Relaxed structures from a DFT study of the bcc Mo(110) / 45.5 O atoms per nm² / hcp Ru(0001) junction

They can include metastable forms and reference structures, such as a clean host or a free molecule. Learned potentials proposed many of the starting structures, and made any amorphous part.

One of the parted halves (Mo28O32Ru75), relaxed in r2SCAN with the first 30 atoms held:
135
Lattice="8.1495 0 0 1.4341 11.8579 0 0 0 42" pbc="T T F"
Ru 2.597 1.658 32.187
Ru 5.314 1.658 32.187
Ru 8.03 1.658 32.187
Ru 1.254 4.03 32.187
Ru 3.971 4.03 32.187
Ru 6.687 4.03 32.187
Ru 2.628 6.401 32.187
Ru 5.344 6.401 32.187
Ru 8.061 6.401 32.187
Ru 1.284 8.773 32.187
Ru 4.001 8.773 32.187
Ru 6.717 8.773 32.187
Ru 2.658 11.144 32.187
Ru 5.374 11.144 32.187
Ru 8.091 11.144 32.187
Ru 2.585 0.08 34.308
Ru 5.301 0.08 34.308
Ru 8.018 0.08 34.308
Ru 1.242 2.452 34.308
Ru 3.958 2.452 34.308
Ru 6.675 2.452 34.308
Ru 2.615 4.823 34.308
Ru 5.332 4.823 34.308
Ru 8.048 4.823 34.308
Ru 1.272 7.195 34.308
Ru 3.988 7.195 34.308
Ru 6.705 7.195 34.308
Ru 2.645 9.566 34.308
Ru 5.362 9.566 34.308
Ru 8.078 9.566 34.308
O 2.285 6.465 17.02
O 0.333 2.454 17.212
O 3.943 0.892 17.748
O 5.852 2.887 17.683
O 4.784 7.348 17.923
Mo 3.166 6.459 18.432
Mo 7.559 2.081 18.557
O 4.189 4.803 18.606
Mo 3.971 2.708 18.678
Mo 5.996 4.041 19.237
Mo 6.022 7.931 19.226
Mo 5.651 11.777 19.23
O 6.326 0.641 19.336
O 1.406 10.253 19.421
O 8.077 7.969 19.546
O 6.68 10.091 19.521
O 0.897 1.052 19.594
O 2.372 3.256 19.602
O 1.561 5.761 19.61
O 6.533 5.957 19.71
O 2.867 7.956 19.688
O 4.195 10.445 19.778
O 7.85 3.481 19.922
Mo 5.22 1.879 20.629
Mo 2.582 1.579 20.689
Mo 4.478 8.6 20.654
Mo 8.182 10.879 20.686
Mo 2.62 11.32 20.676
Mo 1.206 4.316 20.787
Mo 8.162 6.459 20.845
Mo 1.232 8.737 20.805
O 2.684 9.645 22.08
O 5.365 0.03 22.228
O 8.025 0.026 22.189
O 2.566 0.089 22.223
O 3.929 2.444 22.184
O 4.062 7.256 22.23
O 8.115 9.528 22.216
O 6.615 2.425 22.278
O 1.23 2.516 22.259
O 2.542 4.835 22.271
O 5.329 4.827 22.331
O 8.049 4.879 22.28
O 1.303 7.225 22.254
O 6.817 7.18 22.311
O 5.403 9.502 22.28
Mo 8.011 1.644 23.583
Mo 6.668 4.028 23.605
Mo 3.955 4.053 23.584
Mo 5.369 6.407 23.576
Mo 2.64 6.479 23.605
Mo 3.973 8.787 23.648
Mo 6.785 8.774 23.626
Mo 5.384 11.116 23.586
Mo 5.315 1.62 23.653
Mo 2.575 1.65 23.673
Mo 1.254 4.055 23.729
Mo 2.629 11.078 23.683
Mo 8.141 11.065 23.686
Mo 8.122 6.481 23.756
Ru 2.587 0.083 25.772
Ru 5.303 0.074 25.773
Ru 8.013 0.082 25.791
Ru 1.228 2.433 25.782
Ru 3.949 2.457 25.768
Ru 6.673 2.451 25.757
Ru 2.629 4.838 25.775
Ru 5.325 4.824 25.751
Ru 8.027 4.816 25.809
Ru 1.297 7.247 25.821
Ru 3.991 7.197 25.785
Ru 6.704 7.209 25.81
Ru 2.61 9.543 25.806
Ru 8.105 9.542 25.83
Ru 5.367 9.572 25.761
Ru 2.598 1.655 27.967
Ru 5.312 1.654 27.969
Ru 8.025 1.662 27.972
Ru 1.258 4.029 27.97
Ru 3.971 4.027 27.972
Ru 6.682 4.024 27.975
Ru 2.625 6.398 27.965
Ru 5.344 6.392 27.964
Ru 8.073 6.402 27.968
Ru 1.287 8.772 27.997
Ru 3.999 8.781 27.958
Ru 6.72 8.783 27.965
Ru 2.664 11.136 27.958
Ru 5.374 11.144 27.961
Ru 8.085 11.137 27.964
Ru 2.583 0.078 30.073
Ru 5.299 0.079 30.075
Ru 8.019 0.08 30.067
Ru 1.241 2.448 30.076
Ru 6.673 2.447 30.077
Ru 3.956 2.452 30.075
Ru 2.615 4.824 30.076
Ru 5.331 4.825 30.076
Ru 8.046 4.823 30.075
Ru 1.273 7.191 30.084
Ru 3.991 7.195 30.067
Ru 6.702 7.194 30.069
Ru 2.648 9.569 30.082
Ru 5.361 9.564 30.07
Ru 8.077 9.569 30.084

One of the parted halves (Mo70O11), relaxed in r2SCAN with the first 28 atoms held:
81
Lattice="8.1495 0 0 1.4341 11.8579 0 0 0 42" pbc="T T F"
Mo 1.506 0.423 6.5
Mo 4.519 1.27 6.5
Mo 7.532 2.117 6.5
Mo 2.396 2.964 6.5
Mo 5.409 3.811 6.5
Mo 8.422 4.658 6.5
Mo 3.285 5.505 6.5
Mo 6.298 6.352 6.5
Mo 1.162 7.199 6.5
Mo 4.175 8.046 6.5
Mo 7.188 8.893 6.5
Mo 2.051 9.74 6.5
Mo 5.064 10.587 6.5
Mo 8.077 11.434 6.5
Mo 0 0 8.745
Mo 3.013 0.847 8.745
Mo 6.026 1.694 8.745
Mo 0.889 2.541 8.745
Mo 3.902 3.388 8.745
Mo 6.915 4.235 8.745
Mo 1.779 5.082 8.745
Mo 4.792 5.929 8.745
Mo 7.805 6.776 8.745
Mo 2.668 7.623 8.745
Mo 5.681 8.47 8.745
Mo 8.694 9.317 8.745
Mo 3.558 10.164 8.745
Mo 6.571 11.011 8.745
Mo 1.499 0.423 10.988
Mo 4.519 1.271 10.989
Mo 7.528 2.121 10.996
Mo 2.399 2.951 10.981
Mo 5.405 3.814 10.979
Mo 8.428 4.656 10.989
Mo 3.284 5.511 10.994
Mo 6.303 6.343 10.977
Mo 1.158 7.207 10.98
Mo 4.183 8.043 10.99
Mo 7.187 8.896 10.989
Mo 2.058 9.733 10.981
Mo 5.064 10.596 10.988
Mo 8.082 11.425 10.985
Mo 6.037 1.663 13.223
Mo 3.911 3.358 13.24
Mo 1.778 5.053 13.219
Mo 7.81 6.754 13.233
Mo 5.685 8.438 13.217
Mo 3.568 10.139 13.243
Mo 6.578 10.982 13.238
Mo 1.445 11.822 13.243
Mo 3.033 0.81 13.281
Mo 0.896 2.505 13.252
Mo 6.917 4.217 13.256
Mo 4.793 5.883 13.259
Mo 2.675 7.601 13.254
Mo 8.696 9.28 13.272
Mo 7.578 2.027 15.444
Mo 8.414 4.584 15.437
Mo 3.308 5.404 15.441
Mo 4.186 7.954 15.447
Mo 7.238 8.818 15.445
Mo 1.537 0.306 15.51
Mo 4.526 1.184 15.451
Mo 2.406 2.942 15.543
Mo 5.456 3.648 15.519
Mo 6.327 6.344 15.545
Mo 1.214 7.046 15.524
Mo 2.102 9.658 15.521
Mo 5.117 10.419 15.525
Mo 8.086 11.41 15.545
O 2.9 1.346 16.648
O 6.769 4.704 16.645
O 4.627 6.425 16.636
O 8.545 9.796 16.647
O 8.005 0.554 16.687
O 0.716 3.081 16.652
O 3.788 3.904 16.674
O 7.705 7.279 16.679
O 2.548 8.062 16.667
O 3.463 10.621 16.694
O 6.403 11.497 16.677

One of the parted halves (Mo28O33Ru75), relaxed in r2SCAN with the first 30 atoms held:
136
Lattice="8.1495 0 0 1.4341 11.8579 0 0 0 42" pbc="T T F"
Ru 2.597 1.658 32.187
Ru 5.314 1.658 32.187
Ru 8.03 1.658 32.187
Ru 1.254 4.03 32.187
Ru 3.971 4.03 32.187
Ru 6.687 4.03 32.187
Ru 2.628 6.401 32.187
Ru 5.344 6.401 32.187
Ru 8.061 6.401 32.187
Ru 1.284 8.773 32.187
Ru 4.001 8.773 32.187
Ru 6.717 8.773 32.187
Ru 2.658 11.144 32.187
Ru 5.374 11.144 32.187
Ru 8.091 11.144 32.187
Ru 2.585 0.08 34.308
Ru 5.301 0.08 34.308
Ru 8.018 0.08 34.308
Ru 1.242 2.452 34.308
Ru 3.958 2.452 34.308
Ru 6.675 2.452 34.308
Ru 2.615 4.823 34.308
Ru 5.332 4.823 34.308
Ru 8.048 4.823 34.308
Ru 1.272 7.195 34.308
Ru 3.988 7.195 34.308
Ru 6.705 7.195 34.308
Ru 2.645 9.566 34.308
Ru 5.362 9.566 34.308
Ru 8.078 9.566 34.308
O 0.379 2.186 17.021
O 2.223 6.601 16.967
O 5.87 2.736 17.616
O 3.807 1.009 17.754
O 4.756 7.456 17.898
O 4.204 4.854 18.235
Mo 3.158 6.494 18.341
Mo 7.623 2.115 18.425
Mo 4.023 2.749 18.645
Mo 6.209 4.282 18.782
O 6.409 0.666 19.182
Mo 6.041 8.06 19.159
Mo 5.674 11.749 19.154
O 6.715 10.08 19.319
O 1.458 10.285 19.401
O 6.604 6.056 19.511
O 8.114 8.019 19.526
O 0.927 1.128 19.573
O 7.953 3.626 19.635
O 1.621 5.786 19.568
O 2.488 3.302 19.651
O 2.906 7.959 19.692
O 4.23 10.457 19.808
O 5.261 3.33 20.105
Mo 4.492 8.612 20.647
Mo 8.18 10.968 20.57
Mo 2.646 1.612 20.715
Mo 2.625 11.382 20.653
Mo 5.23 1.479 20.793
Mo 1.226 4.345 20.753
Mo 8.193 6.512 20.798
Mo 1.261 8.739 20.797
O 2.683 9.664 22.048
O 8.092 9.564 22.14
O 8.002 0.042 22.156
O 2.549 0.103 22.223
O 3.936 2.383 22.236
O 1.23 2.519 22.233
O 8.05 4.882 22.227
O 4.073 7.262 22.23
O 5.309 0.049 22.312
O 6.623 2.383 22.316
O 2.558 4.845 22.265
O 1.304 7.245 22.259
O 6.823 7.186 22.284
O 5.396 9.52 22.281
O 5.335 4.845 22.363
Mo 8.02 1.633 23.587
Mo 6.682 4.03 23.598
Mo 3.961 4.053 23.585
Mo 5.379 6.421 23.58
Mo 2.646 6.477 23.598
Mo 3.968 8.79 23.646
Mo 6.798 8.786 23.598
Mo 5.355 11.112 23.625
Mo 2.565 1.647 23.691
Mo 5.319 1.626 23.726
Mo 1.257 4.057 23.7
Mo 8.12 6.481 23.731
Mo 2.614 11.076 23.666
Mo 8.147 11.05 23.664
Ru 5.33 4.826 25.744
Ru 2.575 0.079 25.786
Ru 5.304 0.061 25.788
Ru 8.013 0.076 25.792
Ru 1.229 2.441 25.788
Ru 3.945 2.463 25.785
Ru 6.687 2.458 25.771
Ru 2.629 4.837 25.766
Ru 8.035 4.818 25.801
Ru 1.296 7.243 25.815
Ru 3.992 7.197 25.782
Ru 6.712 7.211 25.801
Ru 2.61 9.545 25.803
Ru 8.106 9.539 25.822
Ru 5.371 9.563 25.769
Ru 2.598 1.655 27.972
Ru 5.313 1.655 27.97
Ru 8.028 1.66 27.973
Ru 1.259 4.032 27.972
Ru 3.974 4.031 27.972
Ru 6.684 4.027 27.973
Ru 2.627 6.398 27.962
Ru 5.346 6.393 27.96
Ru 8.074 6.401 27.965
Ru 1.288 8.77 27.993
Ru 3.999 8.779 27.957
Ru 6.724 8.782 27.962
Ru 2.662 11.134 27.959
Ru 5.371 11.141 27.962
Ru 8.088 11.133 27.965
Ru 2.583 0.078 30.077
Ru 5.3 0.077 30.075
Ru 8.017 0.08 30.068
Ru 1.24 2.45 30.077
Ru 6.674 2.448 30.077
Ru 3.957 2.452 30.076
Ru 2.616 4.825 30.075
Ru 5.332 4.825 30.076
Ru 8.047 4.824 30.075
Ru 1.273 7.191 30.083
Ru 3.992 7.195 30.065
Ru 6.703 7.194 30.067
Ru 2.648 9.568 30.081
Ru 5.362 9.562 30.07
Ru 8.077 9.567 30.084

One of the parted halves (Mo70O13), relaxed in r2SCAN with the first 28 atoms held:
83
Lattice="8.1495 0 0 1.4341 11.8579 0 0 0 42" pbc="T T F"
Mo 1.506 0.423 6.5
Mo 4.519 1.27 6.5
Mo 7.532 2.117 6.5
Mo 2.396 2.964 6.5
Mo 5.409 3.811 6.5
Mo 8.422 4.658 6.5
Mo 3.285 5.505 6.5
Mo 6.298 6.352 6.5
Mo 1.162 7.199 6.5
Mo 4.175 8.046 6.5
Mo 7.188 8.893 6.5
Mo 2.051 9.74 6.5
Mo 5.064 10.587 6.5
Mo 8.077 11.434 6.5
Mo 0 0 8.745
Mo 3.013 0.847 8.745
Mo 6.026 1.694 8.745
Mo 0.889 2.541 8.745
Mo 3.902 3.388 8.745
Mo 6.915 4.235 8.745
Mo 1.779 5.082 8.745
Mo 4.792 5.929 8.745
Mo 7.805 6.776 8.745
Mo 2.668 7.623 8.745
Mo 5.681 8.47 8.745
Mo 8.694 9.317 8.745
Mo 3.558 10.164 8.745
Mo 6.571 11.011 8.745
Mo 1.501 0.419 10.984
Mo 4.521 1.27 10.987
Mo 7.532 2.117 10.986
Mo 2.402 2.956 10.98
Mo 5.412 3.813 10.974
Mo 8.429 4.654 10.983
Mo 3.287 5.506 10.984
Mo 6.3 6.351 10.985
Mo 1.162 7.199 10.986
Mo 4.178 8.041 10.99
Mo 7.189 8.889 10.985
Mo 2.052 9.734 10.985
Mo 5.063 10.585 10.993
Mo 8.076 11.426 10.98
Mo 6.033 1.661 13.216
Mo 0.891 2.506 13.248
Mo 3.91 3.361 13.233
Mo 6.92 4.208 13.231
Mo 1.79 5.049 13.244
Mo 7.816 6.74 13.248
Mo 6.583 10.971 13.239
Mo 1.443 11.82 13.239
Mo 3.026 0.812 13.259
Mo 4.807 5.877 13.259
Mo 2.68 7.585 13.254
Mo 5.691 8.428 13.254
Mo 8.703 9.287 13.254
Mo 3.568 10.127 13.254
Mo 4.526 1.161 15.429
Mo 7.59 2.025 15.429
Mo 1.528 0.305 15.515
Mo 2.44 2.865 15.512
Mo 5.464 3.669 15.537
Mo 8.473 4.557 15.511
Mo 3.324 5.372 15.517
Mo 6.364 6.228 15.518
Mo 1.208 7.086 15.518
Mo 4.211 7.919 15.518
Mo 7.227 8.784 15.508
Mo 2.073 9.632 15.513
Mo 5.091 10.463 15.514
Mo 8.084 11.395 15.541
O 7.988 0.535 16.678
O 2.906 1.313 16.655
O 0.751 2.988 16.655
O 3.832 3.796 16.69
O 6.787 4.627 16.69
O 1.677 5.544 16.697
O 4.68 6.367 16.675
O 7.675 7.242 16.691
O 2.546 8.094 16.687
O 5.543 8.939 16.685
O 8.551 9.816 16.676
O 3.416 10.644 16.689
O 6.416 11.542 16.673

One of the parted halves (Mo28O31Ru75), relaxed in r2SCAN with the first 30 atoms held:
134
Lattice="8.1495 0 0 1.4341 11.8579 0 0 0 42" pbc="T T F"
Ru 2.597 1.658 32.187
Ru 5.314 1.658 32.187
Ru 8.03 1.658 32.187
Ru 1.254 4.03 32.187
Ru 3.971 4.03 32.187
Ru 6.687 4.03 32.187
Ru 2.628 6.401 32.187
Ru 5.344 6.401 32.187
Ru 8.061 6.401 32.187
Ru 1.284 8.773 32.187
Ru 4.001 8.773 32.187
Ru 6.717 8.773 32.187
Ru 2.658 11.144 32.187
Ru 5.374 11.144 32.187
Ru 8.091 11.144 32.187
Ru 2.585 0.08 34.308
Ru 5.301 0.08 34.308
Ru 8.018 0.08 34.308
Ru 1.242 2.452 34.308
Ru 3.958 2.452 34.308
Ru 6.675 2.452 34.308
Ru 2.615 4.823 34.308
Ru 5.332 4.823 34.308
Ru 8.048 4.823 34.308
Ru 1.272 7.195 34.308
Ru 3.988 7.195 34.308
Ru 6.705 7.195 34.308
Ru 2.645 9.566 34.308
Ru 5.362 9.566 34.308
Ru 8.078 9.566 34.308
O 2.478 6.222 17.04
O 4.831 7.401 17.944
O 5.917 3.054 17.998
O 6.282 0.152 18.402
Mo 3.217 6.438 18.52
O 3.141 1.08 18.622
Mo 4.093 2.888 18.823
O 4.26 4.913 19.042
Mo 5.951 11.703 19.089
Mo 6.949 1.852 19.184
Mo 6.047 7.952 19.239
O 6.707 9.911 19.371
O 1.441 10.248 19.436
O 2.319 3.321 19.516
O 8.132 7.979 19.535
O 1.578 5.807 19.609
O 0.71 1.111 19.687
O 2.877 7.975 19.708
O 6.577 6.08 19.813
O 4.26 10.48 19.821
O 7.782 3.541 19.964
Mo 5.842 4.126 19.976
Mo 8.078 10.925 20.493
Mo 2.466 1.638 20.621
Mo 4.458 8.686 20.655
Mo 2.612 11.35 20.676
Mo 1.188 4.325 20.756
Mo 8.223 6.513 20.841
Mo 1.258 8.727 20.829
Mo 5.256 1.609 20.852
O 5.386 4.765 22.13
O 8.059 9.603 22.102
O 2.666 9.667 22.065
O 7.99 0.038 22.182
O 2.539 0.119 22.188
O 3.869 2.409 22.237
O 1.247 2.49 22.196
O 2.544 4.832 22.243
O 4.059 7.274 22.21
O 8.078 4.899 22.295
O 6.847 7.213 22.31
O 1.313 7.268 22.301
O 5.391 9.518 22.291
O 5.314 0.066 22.352
O 6.607 2.384 22.371
Mo 3.976 4.056 23.532
Mo 5.385 6.389 23.51
Mo 8.025 1.627 23.605
Mo 6.673 4.041 23.597
Mo 2.663 6.468 23.597
Mo 6.783 8.792 23.616
Mo 5.34 11.12 23.618
Mo 2.558 1.647 23.679
Mo 1.272 4.052 23.713
Mo 3.97 8.777 23.657
Mo 2.608 11.081 23.665
Mo 8.135 11.061 23.665
Mo 5.295 1.632 23.756
Mo 8.131 6.496 23.767
Ru 5.329 4.83 25.734
Ru 2.573 0.079 25.785
Ru 5.299 0.057 25.792
Ru 8.012 0.073 25.793
Ru 1.231 2.436 25.793
Ru 3.935 2.478 25.785
Ru 6.685 2.464 25.779
Ru 2.639 4.835 25.761
Ru 8.034 4.813 25.805
Ru 1.308 7.247 25.819
Ru 4.004 7.187 25.767
Ru 6.699 7.208 25.791
Ru 2.61 9.547 25.807
Ru 8.108 9.539 25.819
Ru 5.369 9.566 25.768
Ru 2.598 1.654 27.973
Ru 5.311 1.654 27.971
Ru 8.027 1.659 27.977
Ru 1.261 4.032 27.973
Ru 3.979 4.036 27.974
Ru 6.682 4.03 27.972
Ru 2.629 6.398 27.96
Ru 5.348 6.389 27.96
Ru 8.074 6.402 27.962
Ru 1.289 8.771 27.995
Ru 4 8.775 27.957
Ru 6.724 8.78 27.961
Ru 2.663 11.134 27.962
Ru 5.37 11.142 27.962
Ru 8.087 11.132 27.967
Ru 2.584 0.078 30.078
Ru 5.299 0.077 30.075
Ru 8.017 0.08 30.07
Ru 6.674 2.449 30.077
Ru 1.24 2.451 30.076
Ru 3.957 2.452 30.076
Ru 2.616 4.825 30.074
Ru 5.332 4.826 30.078
Ru 8.047 4.823 30.075
Ru 1.274 7.19 30.082
Ru 3.993 7.195 30.065
Ru 6.703 7.194 30.067
Ru 2.649 9.567 30.082
Ru 5.362 9.562 30.069
Ru 8.077 9.566 30.085

One of the parted halves (Mo98O44), relaxed in r2SCAN with the first 28 atoms held:
142
Lattice="8.1495 0 0 1.4341 11.8579 0 0 0 42" pbc="T T F"
Mo 1.506 0.423 6.5
Mo 4.519 1.27 6.5
Mo 7.532 2.117 6.5
Mo 2.396 2.964 6.5
Mo 5.409 3.811 6.5
Mo 8.422 4.658 6.5
Mo 3.285 5.505 6.5
Mo 6.298 6.352 6.5
Mo 1.162 7.199 6.5
Mo 4.175 8.046 6.5
Mo 7.188 8.893 6.5
Mo 2.051 9.74 6.5
Mo 5.064 10.587 6.5
Mo 8.077 11.434 6.5
Mo 0 0 8.745
Mo 3.013 0.847 8.745
Mo 6.026 1.694 8.745
Mo 0.889 2.541 8.745
Mo 3.902 3.388 8.745
Mo 6.915 4.235 8.745
Mo 1.779 5.082 8.745
Mo 4.792 5.929 8.745
Mo 7.805 6.776 8.745
Mo 2.668 7.623 8.745
Mo 5.681 8.47 8.745
Mo 8.694 9.317 8.745
Mo 3.558 10.164 8.745
Mo 6.571 11.011 8.745
Mo 1.505 0.432 10.989
Mo 4.528 1.271 10.998
Mo 7.534 2.119 11.001
Mo 2.41 2.952 10.995
Mo 5.415 3.809 10.986
Mo 8.434 4.656 10.997
Mo 3.286 5.501 10.971
Mo 6.293 6.351 10.99
Mo 1.161 7.201 10.983
Mo 4.165 8.046 10.982
Mo 7.186 8.898 10.982
Mo 2.048 9.75 10.977
Mo 5.065 10.594 10.994
Mo 8.079 11.443 10.981
Mo 3.918 3.372 13.244
Mo 1.792 5.059 13.233
Mo 4.8 5.895 13.225
Mo 7.839 6.758 13.249
Mo 2.679 7.586 13.193
Mo 8.706 9.316 13.21
Mo 3.545 10.148 13.226
Mo 6.559 10.995 13.241
Mo 3.004 0.815 13.292
Mo 6.031 1.669 13.259
Mo 0.893 2.507 13.276
Mo 6.928 4.212 13.268
Mo 5.677 8.46 13.254
Mo 1.434 11.848 13.253
Mo 2.086 9.653 15.319
Mo 4.516 1.159 15.416
Mo 7.595 2.042 15.446
Mo 6.25 6.213 15.399
Mo 7.222 8.863 15.37
Mo 2.461 2.91 15.488
Mo 8.477 4.586 15.482
Mo 3.335 5.448 15.474
Mo 1.176 7.201 15.471
Mo 4.168 8.04 15.472
Mo 5.069 10.514 15.508
Mo 1.576 0.225 15.576
Mo 8.121 11.333 15.556
Mo 5.52 3.654 15.679
O 7.572 7.327 16.579
O 0.759 3.04 16.672
O 6.843 4.838 16.671
O 4.568 6.547 16.731
O 2.93 1.384 16.765
O 3.759 3.916 16.784
O 5.603 8.945 16.767
O 6.38 11.56 16.792
O 1.777 5.78 16.89
O 7.776 0.598 16.951
O 6.07 2.767 17.656
Mo 4.266 2.268 18.35
Mo 6.559 8.119 18.466
Mo 2.767 5.805 18.636
Mo 7.524 1.563 18.709
O 7.136 10.023 18.842
O 8.539 7.998 18.947
O 4.49 10.294 19.026
Mo 5.974 11.73 19.037
O 2.657 3.024 19.117
O 4.352 5.063 19.224
O 6.869 6.211 19.161
O 3.132 7.663 19.165
O 1.016 0.999 19.347
O 7.865 3.459 19.403
O 1.735 10.318 19.403
Mo 5.922 3.936 19.489
Mo 4.831 8.53 19.799
Mo 1.467 4.238 20.047
Mo 8.152 11.237 20.076
Mo 8.481 6.474 20.217
Mo 1.677 8.523 20.308
Mo 3.371 11.346 20.267
Mo 3.033 1.736 20.75
Mo 5.619 1.744 20.86
O 2.929 4.614 21.548
O 5.834 4.589 21.507
O 4.51 7.182 21.504
O 5.72 9.427 21.465
O 3.104 9.513 21.483
O 8.488 9.506 21.482
O 0.345 0.033 21.59
O 8.459 4.811 21.704
O 1.692 7.095 21.738
O 7.262 7.168 21.809
Mo 5.599 11.546 21.973
O 7.113 2.303 22.118
O 1.662 2.452 22.128
Mo 8.278 11.171 22.691
Mo 4.418 3.628 22.771
Mo 3.151 6.244 22.836
Mo 5.771 6.234 22.843
Mo 4.427 8.701 22.924
Mo 7.156 8.963 22.934
Mo 3.017 10.982 22.998
Mo 7.045 4.094 23.079
Mo 0.361 1.302 23.207
Mo 1.768 4.235 23.162
Mo 8.404 6.201 23.254
Mo 2.753 1.488 23.677
O 6.544 10.726 23.707
Mo 5.305 1.249 24.013
O 4.447 6.96 24.103
O 8.089 8.062 24.138
O 3.293 9.474 24.178
O 7.048 0.562 24.33
O 5.786 3.078 24.282
O 3.077 3.335 24.328
O 6.945 5.601 24.45
O 1.877 5.94 24.384
O 1.464 0.311 24.614
O 4.006 0.987 25.194

One of the parted halves (Mo98O43), relaxed in r2SCAN with the first 28 atoms held:
141
Lattice="8.1495 0 0 1.4341 11.8579 0 0 0 42" pbc="T T F"
Mo 1.506 0.423 6.5
Mo 4.519 1.27 6.5
Mo 7.532 2.117 6.5
Mo 2.396 2.964 6.5
Mo 5.409 3.811 6.5
Mo 8.422 4.658 6.5
Mo 3.285 5.505 6.5
Mo 6.298 6.352 6.5
Mo 1.162 7.199 6.5
Mo 4.175 8.046 6.5
Mo 7.188 8.893 6.5
Mo 2.051 9.74 6.5
Mo 5.064 10.587 6.5
Mo 8.077 11.434 6.5
Mo 0 0 8.745
Mo 3.013 0.847 8.745
Mo 6.026 1.694 8.745
Mo 0.889 2.541 8.745
Mo 3.902 3.388 8.745
Mo 6.915 4.235 8.745
Mo 1.779 5.082 8.745
Mo 4.792 5.929 8.745
Mo 7.805 6.776 8.745
Mo 2.668 7.623 8.745
Mo 5.681 8.47 8.745
Mo 8.694 9.317 8.745
Mo 3.558 10.164 8.745
Mo 6.571 11.011 8.745
Mo 1.513 0.431 10.989
Mo 4.519 1.271 10.982
Mo 7.523 2.127 10.986
Mo 2.391 2.971 10.989
Mo 5.4 3.819 10.985
Mo 8.424 4.651 10.984
Mo 3.281 5.515 10.99
Mo 6.297 6.345 10.996
Mo 1.157 7.192 10.996
Mo 4.162 8.039 10.994
Mo 7.174 8.895 10.989
Mo 2.052 9.732 10.982
Mo 5.069 10.589 10.979
Mo 8.088 11.427 10.97
Mo 3.023 0.834 13.241
Mo 6.042 1.655 13.208
Mo 3.902 3.368 13.227
Mo 7.798 6.734 13.245
Mo 5.687 8.439 13.233
Mo 8.707 9.291 13.225
Mo 3.565 10.14 13.234
Mo 6.568 11.004 13.229
Mo 1.449 11.842 13.201
Mo 0.921 2.522 13.264
Mo 6.909 4.211 13.267
Mo 1.768 5.066 13.274
Mo 4.777 5.912 13.268
Mo 2.679 7.582 13.284
Mo 7.179 8.822 15.341
Mo 7.62 1.956 15.38
Mo 5.476 3.7 15.395
Mo 2.067 9.715 15.367
Mo 5.121 10.515 15.445
Mo 1.646 0.236 15.501
Mo 4.542 1.243 15.515
Mo 2.42 2.849 15.543
Mo 8.471 4.558 15.536
Mo 1.097 7.176 15.513
Mo 4.154 8.019 15.534
Mo 8.123 11.262 15.456
Mo 3.266 5.308 15.587
Mo 6.152 6.276 15.55
O 8.088 0.426 16.748
O 6.72 4.718 16.717
O 2.43 8.265 16.655
O 6.044 2.261 16.808
O 0.692 2.94 16.782
O 7.524 7.417 16.755
O 6.494 11.561 16.761
O 2.934 1.415 16.944
O 1.565 5.695 16.861
O 4.458 6.488 16.872
O 5.603 9.209 17.024
Mo 2.926 5.731 18.32
Mo 7.937 1.627 18.387
Mo 6.186 3.518 18.45
Mo 6.924 8.474 18.456
Mo 5.873 10.755 18.51
Mo 3.572 2.479 18.632
O 4.163 4.419 18.823
O 8.519 7.472 19.16
O 1.6 9.949 19.181
O 6.768 0.34 19.283
O 1.666 4.518 19.266
O 7.147 4.928 19.279
O 4.341 0.752 19.444
O 3.098 7.4 19.367
O 5.704 7.771 19.51
O 1.077 0.911 19.606
O 4.401 10.164 19.562
Mo 8.562 5.741 20.008
Mo 1.89 2.669 20.055
Mo 8.006 10.351 20.093
Mo 5.883 1.908 20.192
Mo 1.689 8.383 20.472
Mo 4.24 8.491 20.709
Mo 2.702 10.752 20.752
O 5.913 3.753 21.426
O 8.077 8.765 21.441
O 3.131 3.891 21.478
O 1.666 6.345 21.504
O 6.394 10.816 21.534
O 7.264 6.222 21.559
O 4.443 6.559 21.573
O 7.454 1.667 21.734
O 0.515 3.956 21.71
Mo 3.511 0.342 21.883
O 1.963 1.651 21.93
Mo 6.052 0.421 22.422
Mo 4.55 2.942 22.693
Mo 5.82 5.398 22.696
Mo 3.115 5.542 22.743
Mo 8.773 10.093 22.839
Mo 7.178 7.75 22.941
Mo 7.18 3.233 22.994
Mo 2.079 3.381 23.149
Mo 8.719 5.42 23.058
Mo 3.726 10.411 23.141
Mo 0.651 0.519 23.158
Mo 4.864 7.919 23.16
Mo 6.341 10.206 23.615
O 5.947 1.875 23.924
O 0.52 2.377 24.01
O 4.48 6.071 24.038
O 7.153 5.927 24.147
O 1.909 10.67 24.116
Mo 3.94 0.849 24.355
O 1.933 5.013 24.396
O 7.807 8.914 24.368
O 3.51 2.75 24.465
O 2.179 0.325 24.58
O 4.695 9.21 24.567
O 6.285 11.382 25.227
